Relaxed structures from a DFT study of Al on Ir's site at the antiphase boundary on (110) in IrAl (Pm-3m)

They can include metastable forms and reference structures, such as a clean host or a free molecule. Learned potentials proposed many of the starting structures, and made any amorphous part.

A guest at one site (Al67Ir65), relaxed in r2SCAN:
132
Lattice="0 8.4674 0 -8.9811 0 0 -1.4968 0.7234 23.4705" pbc="T T T"
Ir -8.977 1.728 0.929
Ir -5.984 1.729 0.928
Ir -2.99 1.729 0.928
Al -7.481 3.845 0.934
Al -4.488 3.845 0.933
Al -1.493 3.845 0.933
Ir -8.977 5.963 0.929
Ir -5.984 5.963 0.93
Ir -2.99 5.962 0.927
Al -7.481 8.079 0.936
Al -4.487 8.079 0.937
Al -1.494 8.079 0.936
Ir -8.978 3.836 3.036
Ir -5.984 3.836 3.036
Ir -2.991 3.837 3.032
Ir -8.977 8.069 3.04
Ir -5.985 8.07 3.04
Ir -2.991 8.069 3.037
Al -7.481 1.718 3.059
Al -4.488 1.717 3.057
Al -1.494 1.717 3.057
Al -7.481 5.953 3.059
Al -4.487 5.954 3.056
Al -1.494 5.954 3.056
Ir -8.978 1.706 5.147
Ir -5.984 1.706 5.147
Ir -2.991 1.704 5.142
Ir -8.979 5.943 5.15
Ir -5.983 5.943 5.149
Ir -2.991 5.945 5.144
Al -7.481 3.822 5.172
Al -4.477 3.823 5.166
Al -1.504 3.823 5.165
Al -7.481 8.06 5.186
Al -4.49 8.059 5.182
Al -1.491 8.059 5.182
Ir -8.996 3.793 7.227
Ir -5.967 3.794 7.228
Ir -2.991 3.803 7.238
Ir -2.991 8.04 7.248
Al -7.482 1.686 7.328
Al -4.485 1.691 7.324
Al -1.497 1.69 7.323
Al -7.482 5.933 7.303
Al -4.479 5.926 7.319
Al -1.502 5.926 7.318
Ir -8.977 8.052 7.267
Ir -5.986 8.053 7.267
Al -7.482 3.797 9.269
Ir -8.975 5.82 9.348
Ir -5.99 5.819 9.349
Ir -8.964 1.622 9.436
Ir -6.001 1.622 9.437
Ir -2.992 1.598 9.364
Ir -2.991 5.792 9.374
Al -4.464 7.962 9.439
Al -1.518 7.963 9.439
Al -4.488 3.737 9.463
Al -1.493 3.737 9.463
Al -7.482 7.978 9.464
Al -2.99 0.488 11.649
Al -7.481 2.428 11.567
Al -2.989 4.617 11.663
Al -9.035 4.748 11.666
Al -5.924 4.747 11.666
Ir -7.478 6.821 11.747
Al -9.083 8.797 11.658
Al -5.877 8.797 11.658
Ir -4.603 2.606 11.777
Ir -1.372 2.606 11.776
Ir -4.434 6.82 11.756
Ir -1.543 6.82 11.757
Ir -7.48 0.456 13.763
Al -9.004 2.505 13.846
Al -5.955 2.505 13.846
Al -2.989 2.502 13.756
Ir -7.479 4.568 13.79
Al -8.977 6.736 13.783
Al -5.982 6.736 13.784
Al -2.99 6.726 13.82
Ir -4.487 4.614 13.865
Ir -1.491 4.614 13.865
Ir -4.478 8.854 13.865
Ir -1.501 8.853 13.866
Ir -7.48 2.486 15.948
Al -8.97 4.607 15.917
Al -5.99 4.607 15.917
Al -2.99 4.604 15.931
Ir -7.481 6.733 15.932
Al -8.972 8.838 15.913
Al -5.988 8.839 15.913
Al -2.99 8.836 15.936
Ir -4.479 2.486 15.971
Ir -1.5 2.486 15.971
Ir -4.493 6.721 15.958
Ir -1.486 6.72 15.958
Al -8.979 2.477 18.048
Al -5.982 2.477 18.048
Al -8.975 6.713 18.045
Al -5.985 6.713 18.045
Al -2.99 6.711 18.048
Al -2.99 2.477 18.06
Ir -7.48 4.595 18.053
Ir -4.488 4.595 18.066
Ir -1.491 4.595 18.066
Ir -7.48 8.832 18.059
Ir -4.489 8.825 18.067
Ir -1.491 8.825 18.067
Ir -7.48 2.47 20.175
Ir -4.488 2.468 20.176
Ir -1.492 2.468 20.176
Al -8.977 4.586 20.167
Al -5.984 4.586 20.167
Al -2.99 4.586 20.168
Ir -7.48 6.702 20.169
Ir -4.488 6.702 20.175
Ir -1.492 6.702 20.174
Al -8.977 8.819 20.168
Al -5.984 8.819 20.168
Al -2.99 8.818 20.168
Al -8.977 2.46 22.288
Al -5.984 2.46 22.288
Al -2.99 2.46 22.288
Ir -7.481 4.579 22.285
Ir -4.487 4.577 22.286
Ir -1.493 4.577 22.286
Al -8.978 6.694 22.287
Al -5.984 6.694 22.287
Al -2.99 6.694 22.287
Ir -7.481 8.81 22.286
Ir -4.487 8.811 22.287
Ir -1.493 8.811 22.287

A guest at one site (Al67Ir65), relaxed in r2SCAN:
132
Lattice="0 8.4674 0 -8.9811 0 0 -1.4968 0.7234 23.4705" pbc="T T T"
Ir -8.978 1.728 0.927
Ir -5.985 1.73 0.929
Ir -2.991 1.729 0.927
Al -7.482 3.845 0.937
Al -4.487 3.845 0.937
Al -1.494 3.845 0.937
Ir -8.978 5.962 0.928
Ir -5.985 5.961 0.93
Ir -2.991 5.962 0.929
Al -7.481 8.079 0.936
Al -4.487 8.079 0.937
Al -1.494 8.079 0.936
Ir -8.979 3.84 3.034
Ir -5.985 3.84 3.035
Ir -2.991 3.84 3.035
Ir -8.978 8.073 3.034
Ir -5.985 8.074 3.033
Ir -2.991 8.074 3.033
Al -7.482 1.723 3.055
Al -4.488 1.722 3.055
Al -1.494 1.722 3.055
Al -7.482 5.955 3.058
Al -4.488 5.956 3.058
Al -1.494 5.956 3.058
Ir -8.979 1.714 5.138
Ir -5.984 1.714 5.138
Ir -2.991 1.714 5.138
Ir -8.978 5.946 5.141
Ir -5.985 5.947 5.141
Ir -2.991 5.948 5.14
Al -7.482 3.831 5.179
Al -4.488 3.831 5.179
Al -1.494 3.831 5.179
Al -7.482 8.062 5.175
Al -4.49 8.062 5.174
Al -1.493 8.062 5.175
Ir -8.977 3.816 7.24
Ir -5.987 3.816 7.241
Ir -2.991 3.817 7.241
Ir -8.979 8.043 7.236
Ir -5.985 8.044 7.237
Ir -2.991 8.045 7.234
Al -7.482 1.7 7.298
Al -4.482 1.703 7.305
Al -1.5 1.702 7.305
Al -7.482 5.935 7.322
Al -4.49 5.932 7.315
Al -1.493 5.933 7.316
Ir -8.98 1.605 9.331
Ir -5.983 1.603 9.331
Ir -2.993 1.589 9.355
Al -7.481 3.742 9.446
Al -4.488 3.742 9.449
Ir -8.986 5.827 9.374
Ir -5.978 5.826 9.373
Ir -2.992 5.821 9.365
Al -7.482 7.974 9.442
Al -4.476 7.973 9.421
Al -1.506 7.974 9.421
Al -1.495 3.742 9.451
Al -9.046 0.466 11.552
Al -5.912 0.464 11.552
Al -2.988 0.453 11.656
Ir -4.476 2.61 11.746
Ir -1.496 2.612 11.749
Al -8.973 4.681 11.658
Al -5.986 4.68 11.659
Al -2.988 4.691 11.651
Ir -4.501 6.846 11.739
Ir -1.476 6.848 11.739
Ir -7.479 2.55 11.795
Ir -7.481 6.899 11.828
Al -7.479 8.822 13.678
Al -9.007 2.532 13.802
Al -5.95 2.532 13.801
Al -2.989 2.465 13.793
Al -9.02 6.668 13.815
Al -5.939 6.668 13.814
Al -2.989 6.744 13.785
Ir -7.479 4.612 13.867
Ir -4.468 4.611 13.868
Ir -1.509 4.611 13.868
Ir -4.543 8.84 13.865
Ir -1.434 8.841 13.865
Ir -7.479 2.453 15.94
Al -8.97 4.593 15.941
Al -5.989 4.592 15.941
Al -2.989 4.592 15.939
Ir -7.479 6.736 15.938
Al -8.975 8.828 15.94
Al -5.984 8.828 15.94
Al -2.989 8.827 15.911
Ir -4.485 2.472 15.964
Ir -1.492 2.472 15.965
Ir -4.481 6.71 15.969
Ir -1.497 6.71 15.97
Al -8.97 2.469 18.049
Al -5.99 2.469 18.049
Al -8.971 6.699 18.05
Al -5.989 6.699 18.05
Al -2.989 2.465 18.052
Ir -7.48 4.586 18.088
Ir -4.487 4.582 18.072
Ir -1.492 4.582 18.072
Al -2.989 6.702 18.056
Ir -7.48 8.817 18.068
Ir -4.485 8.817 18.073
Ir -1.493 8.817 18.073
Ir -7.48 2.454 20.185
Ir -4.487 2.461 20.178
Ir -1.493 2.461 20.179
Al -8.976 4.578 20.175
Al -5.985 4.578 20.175
Al -2.99 4.577 20.172
Ir -7.48 6.701 20.187
Ir -4.487 6.693 20.179
Ir -1.493 6.693 20.179
Al -8.977 8.811 20.172
Al -5.984 8.811 20.171
Al -2.99 8.811 20.171
Al -8.978 2.455 22.29
Al -5.984 2.455 22.29
Al -2.99 2.456 22.288
Ir -7.481 4.573 22.29
Ir -4.488 4.573 22.29
Ir -1.493 4.573 22.29
Al -8.978 6.691 22.291
Al -5.984 6.691 22.291
Al -2.991 6.69 22.289
Ir -7.481 8.807 22.295
Ir -4.487 8.807 22.288
Ir -1.494 8.807 22.289

A guest at one site (Al67Ir65), relaxed in r2SCAN:
132
Lattice="0 8.4674 0 -8.9811 0 0 -1.4968 0.7234 23.4705" pbc="T T T"
Ir -8.979 1.73 0.929
Ir -5.985 1.73 0.933
Ir -2.99 1.73 0.929
Al -7.482 3.845 0.938
Al -4.487 3.845 0.938
Al -1.494 3.846 0.937
Ir -8.978 5.963 0.93
Ir -5.985 5.964 0.931
Ir -2.991 5.964 0.93
Al -7.482 8.081 0.939
Al -4.487 8.081 0.939
Al -1.494 8.08 0.937
Ir -8.979 3.843 3.035
Ir -5.985 3.844 3.035
Ir -2.991 3.843 3.034
Ir -8.979 8.077 3.035
Ir -5.985 8.077 3.036
Ir -2.991 8.077 3.035
Al -7.482 1.725 3.058
Al -4.488 1.725 3.058
Al -1.494 1.725 3.058
Al -7.482 5.959 3.059
Al -4.488 5.959 3.059
Al -1.494 5.959 3.058
Ir -8.979 1.718 5.141
Ir -5.985 1.718 5.14
Ir -2.991 1.719 5.14
Ir -8.978 5.952 5.141
Ir -5.985 5.952 5.141
Ir -2.991 5.951 5.14
Al -7.482 3.834 5.179
Al -4.488 3.834 5.179
Al -1.494 3.834 5.179
Al -7.482 8.067 5.18
Al -4.488 8.067 5.18
Al -1.494 8.067 5.18
Ir -8.978 3.817 7.24
Ir -5.986 3.817 7.24
Ir -2.991 3.818 7.239
Ir -8.978 8.051 7.24
Ir -5.985 8.051 7.24
Ir -2.991 8.051 7.238
Al -7.482 1.704 7.314
Al -4.488 1.704 7.313
Al -1.494 1.705 7.313
Al -7.482 5.939 7.317
Al -4.487 5.94 7.312
Al -1.494 5.94 7.313
Ir -8.979 1.587 9.359
Ir -5.987 1.586 9.358
Ir -2.992 1.584 9.356
Al -7.481 3.747 9.442
Al -4.486 3.746 9.436
Al -1.497 3.748 9.436
Ir -8.982 5.825 9.36
Ir -5.979 5.824 9.36
Ir -2.992 5.827 9.357
Al -7.481 7.974 9.446
Al -4.489 7.977 9.445
Al -1.494 7.977 9.446
Al -2.989 0.445 11.648
Al -2.989 4.698 11.645
Al -8.971 0.45 11.651
Al -5.988 0.449 11.651
Ir -7.479 2.61 11.722
Ir -4.463 2.61 11.713
Ir -1.514 2.612 11.713
Al -8.975 4.688 11.651
Al -5.984 4.688 11.651
Ir -4.491 6.843 11.739
Ir -1.485 6.844 11.741
Ir -7.48 6.833 11.75
Al -9.029 2.493 13.714
Al -5.93 2.492 13.713
Al -2.989 2.489 13.795
Al -8.966 6.723 13.786
Al -5.992 6.723 13.785
Al -2.989 6.725 13.781
Ir -7.479 4.566 13.905
Ir -4.479 4.616 13.853
Ir -1.499 4.616 13.854
Ir -4.483 8.841 13.859
Ir -1.495 8.843 13.86
Ir -7.479 8.891 13.91
Al -7.479 2.465 15.843
Al -9.003 4.628 15.932
Al -5.956 4.628 15.931
Al -2.989 4.565 15.924
Al -9.006 8.779 15.938
Al -5.953 8.779 15.938
Al -2.989 8.846 15.926
Ir -4.543 2.47 15.962
Ir -1.434 2.471 15.962
Ir -7.479 6.705 15.964
Ir -4.472 6.704 15.965
Ir -1.505 6.704 15.965
Al -2.989 2.462 18.032
Ir -7.48 8.835 18.05
Al -8.981 2.462 18.067
Al -5.978 2.462 18.067
Ir -7.479 4.557 18.051
Ir -4.484 4.578 18.073
Ir -1.494 4.578 18.074
Al -8.968 6.696 18.061
Al -5.991 6.696 18.061
Al -2.989 6.695 18.055
Ir -4.482 8.81 18.077
Ir -1.496 8.81 18.077
Ir -7.48 2.457 20.182
Ir -4.485 2.457 20.182
Ir -1.495 2.457 20.183
Al -8.971 4.577 20.17
Al -5.99 4.577 20.169
Al -2.99 4.573 20.171
Ir -7.48 6.692 20.198
Ir -4.486 6.69 20.181
Ir -1.494 6.69 20.182
Al -8.971 8.805 20.171
Al -5.989 8.806 20.17
Al -2.99 8.809 20.174
Al -8.978 2.455 22.291
Al -5.984 2.455 22.291
Al -2.99 2.455 22.291
Ir -7.481 4.567 22.296
Ir -4.487 4.573 22.289
Ir -1.494 4.572 22.29
Al -8.977 6.689 22.294
Al -5.985 6.689 22.293
Al -2.99 6.689 22.291
Ir -7.481 8.811 22.298
Ir -4.487 8.805 22.29
Ir -1.494 8.805 22.29

A guest at one site (Al67Ir65), relaxed in r2SCAN:
132
Lattice="0 8.4674 0 -8.9811 0 0 -1.4968 0.7234 23.4705" pbc="T T T"
Ir -8.983 1.731 0.937
Ir -5.984 1.732 0.934
Ir -2.986 1.731 0.937
Al -7.476 3.85 0.936
Al -4.493 3.85 0.936
Al -1.494 3.848 0.94
Ir -8.979 5.964 0.932
Ir -5.985 5.965 0.938
Ir -2.99 5.964 0.932
Al -7.476 8.078 0.936
Al -4.493 8.078 0.936
Al -1.494 8.08 0.94
Ir -8.979 3.844 3.037
Ir -5.985 3.841 3.04
Ir -2.992 3.844 3.037
Ir -8.979 8.076 3.037
Ir -5.985 8.08 3.04
Ir -2.992 8.076 3.037
Al -7.482 1.725 3.062
Al -4.488 1.726 3.062
Al -1.495 1.725 3.066
Al -7.481 5.959 3.063
Al -4.489 5.959 3.062
Al -1.495 5.959 3.062
Ir -8.979 1.718 5.144
Ir -5.986 1.718 5.145
Ir -2.992 1.717 5.144
Ir -8.979 5.951 5.144
Ir -5.986 5.952 5.144
Ir -2.992 5.951 5.144
Al -7.482 3.833 5.183
Al -4.488 3.833 5.183
Al -1.495 3.834 5.182
Al -7.482 8.067 5.183
Al -4.488 8.067 5.183
Al -1.495 8.067 5.182
Ir -8.979 3.816 7.243
Ir -5.986 3.816 7.243
Ir -2.992 3.816 7.243
Ir -8.979 8.05 7.243
Ir -5.986 8.05 7.243
Ir -2.992 8.05 7.243
Al -7.482 1.704 7.318
Al -4.488 1.704 7.318
Al -1.495 1.703 7.318
Al -7.483 5.937 7.317
Al -4.488 5.937 7.318
Al -1.495 5.937 7.317
Ir -8.979 1.586 9.362
Ir -5.985 1.585 9.362
Ir -2.992 1.585 9.363
Al -7.482 3.741 9.447
Al -4.488 3.741 9.447
Al -1.495 3.742 9.447
Ir -8.98 5.82 9.363
Ir -5.987 5.82 9.362
Ir -2.992 5.819 9.363
Al -7.482 7.975 9.448
Al -4.488 7.974 9.448
Al -1.495 7.975 9.448
Al -8.976 0.45 11.651
Al -5.982 0.45 11.651
Al -2.988 0.449 11.651
Ir -7.479 2.605 11.735
Ir -4.487 2.605 11.734
Ir -1.49 2.606 11.734
Al -8.976 4.684 11.651
Al -5.983 4.684 11.651
Al -2.988 4.684 11.651
Ir -7.478 6.84 11.736
Ir -4.486 6.839 11.736
Ir -1.491 6.839 11.736
Al -8.976 2.487 13.78
Al -5.982 2.487 13.78
Al -2.989 2.487 13.773
Al -8.975 6.721 13.781
Al -5.984 6.721 13.781
Al -2.988 6.721 13.781
Ir -7.479 4.607 13.855
Ir -4.486 4.61 13.856
Ir -1.491 4.61 13.856
Ir -7.479 8.844 13.855
Ir -4.486 8.842 13.856
Ir -1.491 8.842 13.856
Ir -4.478 2.473 15.946
Ir -1.499 2.473 15.946
Al -8.971 4.594 15.92
Al -5.987 4.594 15.92
Al -2.988 4.594 15.916
Al -8.972 8.822 15.921
Al -5.987 8.822 15.921
Al -2.988 8.822 15.917
Ir -7.479 2.473 15.951
Ir -7.479 6.707 15.956
Ir -4.485 6.707 15.956
Ir -1.492 6.707 15.956
Al -9.008 2.465 17.997
Al -5.951 2.465 17.997
Al -8.966 6.699 18.037
Al -5.992 6.699 18.037
Al -2.989 6.699 18.039
Al -2.989 2.465 18.055
Ir -7.479 4.546 18.101
Ir -4.48 4.585 18.061
Ir -1.497 4.585 18.061
Ir -7.479 8.848 18.102
Ir -4.481 8.811 18.062
Ir -1.497 8.811 18.062
Al -7.48 2.458 20.148
Ir -4.541 2.458 20.176
Ir -1.438 2.459 20.175
Al -9.004 4.615 20.169
Al -5.956 4.615 20.169
Al -2.989 4.554 20.167
Ir -7.48 6.692 20.177
Ir -4.474 6.693 20.176
Ir -1.505 6.693 20.176
Al -9.004 8.771 20.17
Al -5.956 8.771 20.17
Al -2.989 8.833 20.167
Al -8.999 2.456 22.323
Al -5.962 2.456 22.323
Al -2.99 2.457 22.274
Ir -7.48 4.545 22.26
Ir -4.482 4.577 22.293
Ir -1.498 4.577 22.293
Al -8.968 6.69 22.297
Al -5.993 6.69 22.296
Al -2.99 6.69 22.293
Ir -7.481 8.837 22.26
Ir -4.482 8.803 22.293
Ir -1.498 8.804 22.294

A guest at one site (Al67Ir65), relaxed in r2SCAN:
132
Lattice="0 8.4674 0 -8.9811 0 0 -1.4968 0.7234 23.4705" pbc="T T T"
Ir -8.983 1.735 0.933
Ir -5.984 1.7 0.896
Ir -2.986 1.734 0.933
Al -7.472 3.847 0.944
Al -4.497 3.847 0.944
Al -1.494 3.847 0.942
Ir -8.983 5.961 0.933
Ir -5.985 5.997 0.896
Ir -2.986 5.96 0.933
Al -1.494 8.081 0.924
Al -7.508 8.081 0.977
Al -4.461 8.081 0.977
Ir -8.979 3.843 3.039
Ir -5.985 3.844 3.042
Ir -2.991 3.843 3.039
Ir -8.985 8.077 3.046
Ir -5.985 8.078 3.043
Ir -2.985 8.077 3.046
Al -7.477 1.728 3.058
Al -4.493 1.728 3.058
Al -1.495 1.728 3.062
Al -7.477 5.957 3.058
Al -4.493 5.957 3.058
Al -1.495 5.957 3.062
Ir -8.979 1.718 5.145
Ir -5.986 1.716 5.146
Ir -2.992 1.718 5.145
Ir -8.979 5.95 5.145
Ir -5.986 5.953 5.146
Ir -2.992 5.95 5.145
Al -7.481 3.833 5.185
Al -4.489 3.833 5.185
Al -1.495 3.833 5.184
Al -7.482 8.067 5.186
Al -4.488 8.067 5.186
Al -1.495 8.067 5.191
Ir -8.979 3.816 7.245
Ir -5.986 3.816 7.245
Ir -2.992 3.816 7.245
Ir -8.979 8.049 7.246
Ir -2.992 8.049 7.246
Ir -5.985 8.05 7.246
Al -7.482 1.704 7.319
Al -4.488 1.704 7.319
Al -1.495 1.704 7.319
Al -7.482 5.937 7.318
Al -4.488 5.937 7.319
Al -1.495 5.937 7.319
Ir -8.979 1.586 9.364
Ir -5.985 1.586 9.364
Ir -2.992 1.585 9.364
Al -7.482 3.741 9.449
Al -4.488 3.741 9.449
Al -1.495 3.741 9.449
Ir -8.978 5.819 9.364
Ir -5.986 5.819 9.363
Ir -2.992 5.819 9.365
Al -7.482 7.975 9.45
Al -1.495 7.975 9.45
Al -4.488 7.974 9.45
Al -8.976 0.45 11.652
Al -5.982 0.45 11.652
Al -2.988 0.45 11.652
Ir -7.478 2.605 11.738
Ir -4.486 2.605 11.738
Ir -1.491 2.605 11.737
Al -8.976 4.684 11.652
Al -5.982 4.684 11.652
Al -2.988 4.683 11.652
Ir -7.479 6.839 11.737
Ir -4.485 6.838 11.738
Ir -1.492 6.839 11.737
Al -8.976 2.487 13.783
Al -5.982 2.487 13.784
Al -2.988 2.488 13.783
Al -8.976 6.721 13.783
Al -5.982 6.721 13.783
Al -2.988 6.72 13.783
Ir -7.479 4.609 13.857
Ir -4.485 4.609 13.857
Ir -1.491 4.609 13.857
Ir -7.479 8.842 13.856
Ir -4.486 8.842 13.856
Ir -1.491 8.843 13.856
Al -8.975 4.591 15.917
Al -5.983 4.591 15.917
Al -2.988 4.591 15.917
Al -8.976 8.825 15.916
Al -5.982 8.825 15.916
Al -2.988 8.825 15.911
Ir -7.479 2.471 15.955
Ir -4.485 2.474 15.957
Ir -1.491 2.474 15.957
Ir -7.479 6.709 15.955
Ir -4.485 6.706 15.957
Ir -1.491 6.706 15.957
Al -8.971 2.467 18.043
Al -5.987 2.468 18.043
Al -2.989 2.467 18.039
Al -8.972 6.696 18.044
Al -5.987 6.696 18.044
Al -2.989 6.697 18.039
Ir -7.479 4.581 18.06
Ir -4.485 4.581 18.063
Ir -1.492 4.581 18.063
Ir -7.479 8.814 18.059
Ir -4.479 8.815 18.055
Ir -1.498 8.815 18.056
Al -9.004 8.811 20.125
Al -5.956 8.811 20.125
Ir -7.48 2.427 20.205
Ir -4.481 2.464 20.168
Ir -1.497 2.464 20.168
Al -8.967 4.577 20.158
Al -5.992 4.577 20.158
Al -2.989 4.577 20.16
Ir -7.48 6.724 20.206
Ir -4.482 6.69 20.169
Ir -1.497 6.69 20.169
Al -2.989 8.811 20.177
Al -2.99 2.435 22.286
Al -9.005 2.496 22.286
Al -5.956 2.496 22.286
Ir -7.481 4.574 22.286
Ir -4.475 4.574 22.286
Ir -1.506 4.574 22.286
Al -9.005 6.652 22.286
Al -5.957 6.652 22.286
Al -2.99 6.713 22.286
Al -7.481 8.808 22.286
Ir -4.541 8.807 22.286
Ir -1.439 8.808 22.286
